Relaxed crystal structures

Y2ReFe3 (P63/mmc), relaxed in r2SCAN:
{"group": "P6_3/mmc", "cell": {"a": 5.276, "c": 8.614}, "sites": [["Y", "4f", "1/3", "2/3", 0.0636], ["Re", "2a", 0, 0, 0], ["Fe", "6h", 0.8354, 0.6708, 0.25]]}

YFeOs (Imma), relaxed in r2SCAN:
{"group": "Imma", "cell": {"a": 5.234, "b": 5.284, "c": 7.537}, "sites": [["Y", "4e", 0, 0.25, 0.6221], ["Fe", "4a", 0, 0, 0], ["Os", "4c", 0.25, 0.25, 0.25]]}

YReFe (Imma), relaxed in r2SCAN:
{"group": "Imma", "cell": {"a": 5.147, "b": 5.412, "c": 7.672}, "sites": [["Y", "4e", 0, 0.25, 0.6232], ["Fe", "4a", 0, 0, 0], ["Re", "4c", 0.25, 0.25, 0.25]]}

YFeOs (Cmcm), relaxed in r2SCAN:
{"group": "Cmcm", "cell": {"a": 5.291, "b": 9.114, "c": 8.659}, "sites": [["Y", "8f", 0, 0.3335, 0.0609], ["Os", "4a", 0, 0, 0], ["Os", "4c", 0, 0.8391, 0.25], ["Fe", "8g", 0.25, 0.0923, 0.25]]}

YFeOs (P4122), relaxed in r2SCAN:
{"group": "P4_122", "cell": {"a": 5.28, "c": 7.475}, "sites": [["Y", "4c", 0.2489, 0.2489, 0.375], ["Fe", "4a", 0, 0.2475, 0], ["Os", "4b", 0.5, 0.2557, 0]]}

YFeOs (Pnma), relaxed in r2SCAN:
{"group": "Pnma", "cell": {"a": 7.027, "b": 4.144, "c": 7.555}, "sites": [["Y", "4c", 0.017, 0.25, 0.1822], ["Fe", "4c", 0.1448, 0.25, 0.568], ["Os", "4c", 0.7867, 0.25, 0.6157]]}
